Relaxed structures from a DFT study of a free-standing (100) film of 8 cation layers cut from tetragonal (P42/nmc) HfO2; indexed on a 3.6 × 3.6 × 5.2 Å cell, with 5 H2O taken up on each face per 37 Å² cell

They can include metastable forms, forms that only their symmetry keeps from distorting, and reference structures, such as a clean host or a free molecule. Many lattices were held, and may come from another functional. Learned potentials proposed many of the starting structures, and made any amorphous part.

A film (20 H, 16 Hf and 42 O atoms), relaxed in r2SCAN+rVV10:
78
Lattice="5.1571 0 0 0 7.1306 0 0 0 36" pbc="T T F"
H 3.617 0.841 6.978
O 4.001 0.556 7.81
H 4.425 1.358 8.212
H 4.702 6.119 8.608
H 0.339 3.344 9.038
H 2.764 0.137 9.109
O 4.896 2.601 9.217
O 0.021 5.531 9.217
H 4.015 3.021 9.423
H 0.859 6.026 9.409
H 2.526 4.582 9.495
O 2.499 3.672 9.823
O 2.263 6.864 9.838
H 0.556 1.909 10.618
H 4.375 5.387 10.739
O 1.046 1.796 11.471
O 3.888 5.351 11.604
Hf 2.399 7.102 11.829
O 3.543 1.765 11.856
Hf 2.399 3.566 11.857
O 1.339 5.332 11.985
Hf 4.908 1.769 13.342
O 1.072 0.194 13.529
O 1.055 3.357 13.536
O 3.657 3.721 13.525
Hf 5.112 5.343 13.535
O 3.656 6.96 13.519
O 1.479 5.33 15.125
O 4.121 1.76 15.223
Hf 2.554 0.001 15.346
Hf 2.573 3.57 15.346
O 4.055 5.36 15.409
O 1.611 1.799 15.583
O 1.056 7.043 17.029
O 3.657 0.079 17.124
Hf 0.018 1.789 17.065
O 3.635 3.484 17.089
Hf 5.124 5.332 17.132
O 1.077 3.64 17.162
O 1.505 1.707 18.84
Hf 2.616 0.015 18.87
O 4.104 1.863 18.913
Hf 2.564 3.558 18.937
O 4.082 5.268 18.878
O 1.526 5.434 18.973
O 0.971 3.548 20.418
O 3.684 7.117 20.593
Hf 0.01 1.777 20.656
Hf 0.028 5.346 20.656
O 3.618 3.587 20.779
O 1.103 0.017 20.877
Hf 2.628 0.003 22.467
O 4.082 1.626 22.477
O 1.528 1.99 22.465
O 1.511 5.152 22.473
O 4.084 5.517 22.484
Hf 2.832 3.577 22.66
O 1.244 0.015 24.017
Hf 0.184 1.781 24.145
O 4.198 3.581 24.147
Hf 0.184 5.375 24.173
O 3.852 7.126 24.398
O 1.538 3.55 24.531
H 3.366 7.089 25.264
H 2.028 3.436 25.383
O 0.085 1.673 26.178
O 0.32 5.613 26.164
H 0.06 0.762 26.505
H 3.728 2.322 26.578
H 1.726 6.448 26.595
O 2.846 2.741 26.784
O 2.564 6.943 26.787
H 4.977 5.209 26.893
H 2.247 1.998 26.964
H 3.04 6.354 27.395
H 3.319 3.983 27.79
O 3.743 4.785 28.192
H 4.13 4.499 29.022

A film (20 H, 16 Hf and 42 O atoms), relaxed in r2SCAN+rVV10:
78
Lattice="5.1571 0 0 0 7.1306 0 0 0 36.2" pbc="T T F"
H 1.207 4.394 7.021
O 0.865 4.099 7.867
H 0.432 4.886 8.289
H 0.148 2.57 8.677
H 2.129 3.766 9.19
H 4.445 6.78 9.193
O 4.837 2 9.311
O 5.12 6.095 9.325
H 4.018 2.518 9.529
H 0.823 6.561 9.495
H 2.425 0.92 9.556
O 2.4 0.021 9.908
O 2.628 3.407 9.942
H 0.523 1.824 10.723
H 4.34 5.436 10.829
O 1.009 1.769 11.598
O 3.839 5.363 11.672
Hf 2.398 3.567 11.926
O 3.515 1.765 12.021
O 1.304 5.335 12.026
Hf 2.393 7.103 11.956
Hf 4.919 1.774 13.454
O 1.068 3.368 13.624
O 3.667 3.738 13.612
Hf 5.122 5.337 13.636
O 3.665 6.942 13.626
O 1.08 0.181 13.651
O 1.481 5.324 15.221
O 4.111 1.764 15.326
Hf 2.551 0.002 15.448
Hf 2.581 3.568 15.433
O 4.057 5.353 15.513
O 1.601 1.804 15.676
O 1.056 7.04 17.123
O 3.658 0.08 17.226
Hf 0.015 1.791 17.171
O 3.632 3.479 17.188
Hf 5.12 5.329 17.236
O 1.076 3.64 17.268
O 1.496 1.704 18.936
Hf 2.609 0.016 18.968
O 4.097 1.866 19.016
Hf 2.557 3.554 19.033
O 4.071 5.265 18.977
O 1.516 5.435 19.08
O 0.971 3.542 20.528
O 3.672 7.123 20.69
Hf 5.149 1.777 20.77
Hf 0.021 5.343 20.755
O 3.619 3.582 20.878
O 1.092 0.021 20.983
Hf 2.608 0.007 22.567
O 4.064 1.607 22.592
O 1.506 1.976 22.58
O 1.494 5.164 22.554
O 4.065 5.533 22.577
Hf 2.811 3.571 22.75
O 1.268 0.009 24.178
O 4.215 3.579 24.183
Hf 0.18 5.372 24.247
Hf 0.174 1.777 24.278
O 3.89 7.112 24.531
O 1.564 3.575 24.606
H 3.389 7.039 25.374
H 2.05 3.519 25.481
O 5.101 1.936 26.262
O 0.173 5.323 26.296
H 0.147 4.424 26.648
H 3.711 2.823 26.675
H 1.751 5.911 26.709
O 2.892 3.341 26.893
O 2.611 6.378 26.877
H 0.444 1.577 27.013
H 3.288 5.694 27.008
H 2.424 2.772 27.526
H 2.141 0.455 27.914
O 1.707 1.241 28.337
H 1.359 0.941 29.179

A film (20 H, 16 Hf and 42 O atoms), relaxed in r2SCAN+rVV10:
78
Lattice="5.1571 0 0 0 7.1306 0 0 0 35.2" pbc="T T F"
H 1.187 6.278 7.018
O 0.841 6.578 7.861
H 0.401 5.793 8.282
H 0.125 0.981 8.659
H 4.404 3.899 9.167
H 2.111 6.911 9.17
O 4.812 1.551 9.291
O 5.08 4.582 9.306
H 3.992 1.033 9.507
H 2.385 2.628 9.533
H 0.783 4.113 9.473
O 2.615 0.142 9.918
O 2.352 3.528 9.883
H 0.491 1.714 10.696
H 4.31 5.231 10.807
O 0.978 1.764 11.573
O 3.811 5.304 11.652
Hf 2.358 3.583 11.932
Hf 2.362 7.123 11.902
O 3.485 1.798 11.99
O 1.273 5.359 11.989
Hf 4.886 1.78 13.425
O 1.029 0.179 13.61
O 1.03 3.385 13.601
O 3.623 3.74 13.614
Hf 5.087 5.351 13.597
O 3.626 6.951 13.576
O 1.449 5.351 15.207
O 4.093 1.773 15.303
Hf 2.534 3.564 15.432
Hf 2.551 7.123 15.422
O 4.027 5.356 15.479
O 1.582 1.772 15.627
Hf 0.009 1.768 17.127
O 1.041 3.639 17.13
O 3.618 0.081 17.18
O 3.636 3.484 17.189
Hf 5.12 5.357 17.176
O 1.058 7.055 17.195
O 1.533 1.822 18.898
O 4.116 5.392 18.944
Hf 2.594 0.003 19.028
O 4.123 1.734 18.989
Hf 2.618 3.546 18.973
O 1.561 5.295 19.034
O 1.029 0.023 20.583
Hf 0.05 1.791 20.7
O 3.697 3.591 20.698
Hf 0.075 5.338 20.695
O 3.66 7.087 20.828
O 1.137 3.535 20.865
O 4.228 1.919 22.54
O 1.678 5.447 22.479
O 1.679 1.684 22.558
Hf 2.711 3.55 22.578
O 4.24 5.173 22.573
Hf 2.869 0.005 22.737
Hf 0.31 1.725 24.216
O 1.293 3.593 24.204
Hf 0.339 5.42 24.153
O 4.207 7.126 24.214
O 1.541 7.105 24.443
O 3.893 3.453 24.508
H 3.323 3.512 25.286
H 2.577 7.112 25.905
O 0.155 1.643 26.291
O 5.134 5.507 26.275
H 4.346 6.066 26.501
H 3.683 0.724 26.705
H 0.78 1.021 26.689
O 3.01 0.015 26.791
H 0.011 4.722 26.934
H 0.018 2.81 27.353
H 2.565 5.41 27.649
O 2.606 4.447 27.754
O 5.142 3.612 27.958
H 1.73 4.173 28.073
H 4.2 3.757 28.182

A film (20 H, 16 Hf and 42 O atoms), relaxed in r2SCAN+rVV10:
78
Lattice="5.1571 0 0 0 7.1306 0 0 0 36" pbc="T T F"
H 1.224 2.553 6.984
O 0.884 2.889 7.816
H 0.35 2.15 8.225
H 0.145 4.438 8.68
H 2.068 3.265 9.017
H 4.046 0.501 9.2
O 4.859 1.046 9.19
O 4.702 4.966 9.228
H 0.493 0.49 9.388
H 2.284 6.264 9.427
H 3.378 4.167 9.492
O 2.22 0.032 9.772
O 2.51 3.72 9.768
H 0.001 5.118 10.093
H 4.264 1.772 10.805
O 3.736 1.84 11.623
O 0.956 5.334 11.616
O 3.448 5.367 11.782
O 1.194 1.821 11.85
Hf 2.172 3.636 11.929
Hf 2.158 7.083 11.858
Hf 4.764 5.375 13.293
O 3.411 0.14 13.507
Hf 4.938 1.797 13.463
O 3.408 3.484 13.531
O 0.793 7.062 13.503
O 0.804 3.678 13.56
O 1.402 1.788 15.224
O 4.045 5.379 15.247
Hf 2.492 0.033 15.398
O 3.992 1.812 15.352
Hf 2.456 3.579 15.407
O 1.518 5.386 15.469
Hf 5.121 5.382 17.008
O 1.01 0.059 17.131
Hf 5.1 1.792 17.06
O 0.979 3.551 17.066
O 3.581 3.627 17.118
O 3.586 7.127 17.111
O 1.582 1.849 18.922
O 4.143 1.775 18.885
Hf 2.634 3.595 18.946
O 1.573 5.333 18.879
O 4.15 5.409 18.886
Hf 2.608 0.023 18.985
O 1.056 0.021 20.526
Hf 0.099 1.816 20.613
O 3.743 3.581 20.649
Hf 0.103 5.363 20.581
O 3.685 0.043 20.751
O 1.175 3.594 20.778
O 1.771 1.714 22.472
O 4.317 1.926 22.503
Hf 2.791 3.583 22.537
O 4.325 5.271 22.458
O 1.779 5.463 22.46
Hf 2.967 0.029 22.704
Hf 0.417 1.73 24.142
O 1.375 3.595 24.146
Hf 0.399 5.418 24.068
O 4.282 0.014 24.216
O 1.617 0.001 24.383
O 3.988 3.657 24.376
H 3.462 3.583 25.194
H 2.577 6.904 25.908
O 0.333 1.823 26.227
O 0.076 5.509 26.234
H 4.363 5.95 26.509
H 0.268 0.926 26.576
H 2.09 2.277 26.609
H 3.696 2.3 26.784
O 2.876 2.837 26.806
O 3.034 6.749 26.771
H 0.517 5.053 26.985
H 2.432 6.225 27.322
H 2.227 3.936 27.777
O 1.694 4.674 28.19
H 1.347 4.33 29.016

A film (20 H, 16 Hf and 42 O atoms), relaxed in r2SCAN+rVV10:
78
Lattice="5.1571 0 0 0 7.1306 0 0 0 35.7" pbc="T T F"
H 1.263 2.512 7.013
O 0.919 2.854 7.841
H 0.385 2.116 8.254
H 0.187 4.404 8.709
H 2.094 3.239 9.038
O 4.884 1.015 9.21
H 4.046 0.499 9.256
O 4.74 4.927 9.257
H 0.497 0.439 9.407
H 3.408 4.132 9.519
H 2.391 6.235 9.452
O 2.335 0.005 9.794
O 2.533 3.699 9.79
H 0.039 5.095 10.117
H 4.316 1.764 10.838
O 3.776 1.833 11.647
O 1.008 5.358 11.64
O 3.496 5.314 11.825
O 1.23 1.77 11.869
Hf 2.213 7.066 11.878
Hf 2.204 3.602 11.953
Hf 4.827 5.367 13.316
O 3.461 0.11 13.526
Hf 4.959 1.781 13.501
O 0.792 3.644 13.501
O 3.412 3.411 13.573
O 0.856 7.06 13.585
O 1.454 1.865 15.278
O 4.069 5.277 15.253
Hf 2.453 0.027 15.391
O 4.047 1.738 15.421
O 1.535 5.316 15.428
Hf 2.574 3.582 15.465
O 0.903 0.032 16.909
Hf 5.103 5.402 17.004
Hf 0.081 1.862 17.114
O 3.503 6.924 17.133
O 3.684 3.56 17.202
O 1.079 3.656 17.199
O 1.853 1.776 18.56
Hf 2.5 3.682 18.92
O 1.562 5.544 18.937
Hf 2.789 0.087 19.01
O 4.444 1.469 18.96
O 4.11 5.313 19.018
O 0.818 3.593 20.309
Hf 0.202 5.54 20.58
O 1.234 0.237 20.735
O 3.323 3.104 20.735
Hf 5.054 1.906 20.855
O 3.809 7.11 20.923
O 4.459 4.842 22.319
O 1.745 5.427 22.33
Hf 2.486 0.265 22.487
O 1.416 2.061 22.474
Hf 2.798 3.674 22.676
O 4.014 1.798 22.842
Hf 0.258 5.423 24.043
O 1.022 0.173 24.061
O 3.548 6.474 24.117
O 1.409 3.738 24.281
Hf 0.277 2.055 24.374
O 3.996 3.75 24.529
H 3.571 7.083 24.888
H 3.442 3.913 25.33
O 4.046 1.375 25.816
H 2.568 1.682 26.026
O 1.583 1.905 26.213
O 0.252 5.504 26.162
H 1.93 4.884 26.606
H 4.684 5.001 26.563
H 4.365 1.014 26.655
H 1.275 1.254 26.903
O 2.733 4.386 26.879
H 2.364 3.49 26.963
H 0.429 6.547 27.204
O 0.482 0.22 27.847
H 0.823 7.037 28.687

A film (20 H, 16 Hf and 42 O atoms), relaxed in r2SCAN+rVV10:
78
Lattice="5.1571 0 0 0 7.1306 0 0 0 34.1" pbc="T T F"
H 4.194 3.439 6.991
O 3.584 4.196 7.025
H 4.115 4.946 7.38
H 5.061 1.053 7.985
O 4.897 2.007 8.09
H 2.726 3.633 8.097
H 0.605 2.411 8.283
O 4.807 6.287 8.298
H 1.766 6.968 8.306
H 3.904 6.644 8.522
H 2.449 2.166 8.749
O 2.18 3.116 8.818
O 2.423 0.255 8.878
H 5.105 5.844 9.121
H 4.306 1.903 9.849
O 0.999 5.33 10.636
O 3.803 1.889 10.687
O 3.484 5.312 10.787
Hf 2.182 7.042 10.919
O 1.247 1.77 10.996
Hf 2.195 3.614 10.98
Hf 4.779 5.339 12.33
O 3.444 0.108 12.533
Hf 4.972 1.766 12.534
O 3.431 3.475 12.599
O 0.831 3.673 12.603
O 0.825 7.003 12.587
O 1.406 1.765 14.257
O 4.074 5.374 14.29
Hf 2.504 0.002 14.44
O 3.993 1.77 14.409
Hf 2.468 3.548 14.458
O 1.549 5.351 14.556
Hf 5.101 1.762 16.117
O 0.986 3.514 16.121
Hf 5.132 5.359 16.067
O 1.02 0.041 16.178
O 3.594 3.604 16.165
O 3.588 7.093 16.164
O 4.138 1.741 17.936
O 1.555 5.304 17.923
O 4.144 5.383 17.937
O 1.589 1.831 17.98
Hf 2.632 3.583 17.984
Hf 2.6 7.117 18.034
O 1.026 7.124 19.545
Hf 0.107 1.797 19.644
O 3.739 3.575 19.692
Hf 0.071 5.343 19.662
O 1.169 3.58 19.844
O 3.658 7.101 19.812
O 1.744 1.672 21.498
O 4.301 1.869 21.502
O 1.75 5.472 21.514
Hf 2.76 3.578 21.567
O 4.288 5.237 21.568
Hf 2.952 0.005 21.771
Hf 0.379 1.73 23.121
O 1.327 3.574 23.105
Hf 0.392 5.432 23.183
O 4.247 0.032 23.314
O 3.929 3.455 23.414
O 1.575 0.014 23.465
H 3.424 3.44 24.251
H 2.623 6.628 24.98
O 0.15 5.087 25.223
O 0.392 2.225 25.284
H 0.122 3.175 25.353
H 3.825 5.828 25.579
H 1.967 2.929 25.817
H 0.805 5.505 25.796
O 2.921 6.184 25.803
H 5.002 1.708 26.004
O 2.832 3.334 26.01
H 2.667 4.287 26.116
H 3.613 0.396 26.721
O 4.144 1.146 27.076
H 3.534 1.902 27.109

A film (20 H, 16 Hf and 42 O atoms), relaxed in r2SCAN+rVV10:
78
Lattice="5.1571 0 0 0 7.1306 0 0 0 36.2" pbc="T T F"
H 1.37 1.111 6.984
O 0.965 0.783 7.789
H 0.503 1.56 8.2
H 0.175 6.277 8.385
H 4.541 3.553 8.908
O 4.845 5.684 8.98
H 2.213 0.32 9.064
O 5.102 2.805 9.166
H 4.032 6.214 9.21
H 0.804 3.253 9.429
H 2.266 4.833 9.629
O 2.768 7.072 9.771
O 2.178 3.921 9.938
H 0.388 5.952 10.545
H 4.381 2.137 10.615
O 0.724 6.181 11.446
O 3.902 2.002 11.471
Hf 2.491 0.155 11.752
O 1.36 1.825 11.946
Hf 2.532 3.548 11.888
O 3.394 5.4 11.99
O 1.036 3.959 13.203
Hf 4.959 5.559 13.288
O 3.814 0.383 13.39
Hf 0.092 1.932 13.559
O 3.755 3.453 13.669
O 1.258 7.021 13.715
O 1.563 2.06 14.995
O 4.129 5.644 15.171
Hf 2.654 0.099 15.272
Hf 2.813 3.606 15.518
O 4.086 1.666 15.567
O 1.677 5.287 15.655
O 1.407 0.299 16.959
O 4.214 3.759 16.985
Hf 0.18 5.457 17.005
Hf 0.004 1.829 17.324
O 1.546 3.305 17.348
O 3.983 6.983 17.383
O 3.756 1.934 18.829
O 1.037 5.605 18.861
Hf 2.575 7.084 18.885
O 1.173 1.484 19.249
Hf 2.398 3.458 19.205
O 3.526 5.154 19.221
O 3.647 0.116 20.642
O 0.899 3.626 20.554
Hf 4.921 5.307 20.692
Hf 5.079 1.685 20.933
O 3.605 3.273 21.039
O 1.012 6.854 21.212
O 1.318 1.893 22.493
O 3.976 5.463 22.54
Hf 2.484 6.984 22.648
O 3.918 1.402 22.817
Hf 2.773 3.356 22.92
O 1.538 4.955 23.003
O 4.338 3.515 24.219
Hf 0.043 5.368 24.32
O 1.216 7.09 24.262
Hf 0.084 1.63 24.455
O 3.831 6.914 24.737
O 1.852 2.734 24.762
H 3.352 6.781 25.593
H 2.188 2.964 25.662
O 0.399 4.995 26.269
O 4.965 1.844 26.437
H 0.31 4.083 26.579
H 1.773 5.665 26.778
H 3.703 2.704 26.995
O 2.631 6.114 27.041
H 0.365 1.468 27.143
O 2.891 3.236 27.223
H 3.193 5.367 27.298
H 2.403 2.647 27.821
H 2.073 0.229 28.005
O 1.61 1.007 28.416
H 1.198 0.675 29.216
